Relaxed surfaces of CuBSe2 (I-42d)

Miller indices refer to the conventional cell with roughly a = 5.3 Å, c = 9.8 Å. A slab's termination, or an adsorbate's site, needn't be the most stable one. Unless it was free, the lattice is the bulk crystal's, which may come from another functional.

A (110) slab (6 B, 6 Cu and 12 Se atoms), relaxed in r2SCAN:
24
Lattice="6.1123 0 0 -1.5387 5.9154 0 0 0 23.833" pbc="T T F"
Se 2.724 5.219 6.684
Se -0.079 2.07 7.409
Cu 2.054 3.198 7.65
B 5.663 0.062 7.788
Cu 1.883 5.821 8.816
Se -0.575 5.069 8.914
B -0.742 2.993 9.131
Se 3.4 2.305 9.351
Se 0.323 2.341 10.833
B 2.323 2.914 11.03
Cu -1.497 5.903 10.961
Se 2.401 5.003 11.092
Se 3.17 2.045 12.741
B 1.553 5.872 12.802
Cu -0.728 2.946 12.872
Se -0.447 5.299 13
Se 2.631 5.263 14.482
B 0.028 0.036 14.702
Se 0.194 2.112 14.919
Cu 2.653 2.863 15.017
B 4.894 3.019 16.045
Cu 2.824 0.24 16.183
Se -0.849 5.028 16.424
Se 3.493 2.261 17.149

A (102) slab (12 B, 12 Cu and 24 Se atoms), relaxed in r2SCAN with the first 16 atoms held:
48
Lattice="5.2872 0 0 0 14.33 0 0 0 23.3913" pbc="T T F"
Se 3.965 12.4 10.638
Se 4.21 1.472 10.804
B 0 3.263 10.804
Cu 0 6.846 10.804
Se 3.72 8.637 10.804
Cu 0 10.428 10.804
B 0 14.011 10.804
Se 3.965 4.874 10.969
Se 1.322 3.285 12.422
Cu 2.644 1.313 12.588
B 2.644 4.895 12.588
Se 1.567 6.686 12.588
B 2.644 8.478 12.588
Cu 2.644 12.06 12.588
Se 1.077 13.851 12.588
Se 1.322 10.088 12.753
Se 3.989 2.142 6.792
Se 4.236 5.392 7.073
Se 3.531 12.492 7.126
Se 3.892 8.623 7.424
Cu 4.764 0.094 7.625
B 4.858 3.597 7.696
Cu 4.941 10.724 7.681
B 4.992 7.04 7.931
Cu 2.824 1.523 8.826
Cu 2.719 5.098 8.937
Se 1.391 7.089 8.902
B 2.695 12.371 8.944
Se 1.058 3.376 9.03
Se 1.549 10.575 9.004
B 2.612 8.838 9.058
Se 1.308 13.991 9.142
Se 3.951 8.497 14.249
B 5.256 13.65 14.333
Se 3.701 4.783 14.361
B 0.052 10.118 14.447
Se 4.193 11.913 14.388
Se 4.035 1.07 14.489
Cu 0.075 3.061 14.454
Cu 0.181 6.636 14.565
B 2.349 1.119 15.461
B 2.215 4.562 15.696
Cu 2.297 11.764 15.71
Cu 2.121 8.064 15.766
Se 1.248 13.865 15.968
Se 1.593 2.766 16.319
Se 0.887 9.997 16.265
Se 1.346 6.016 16.6
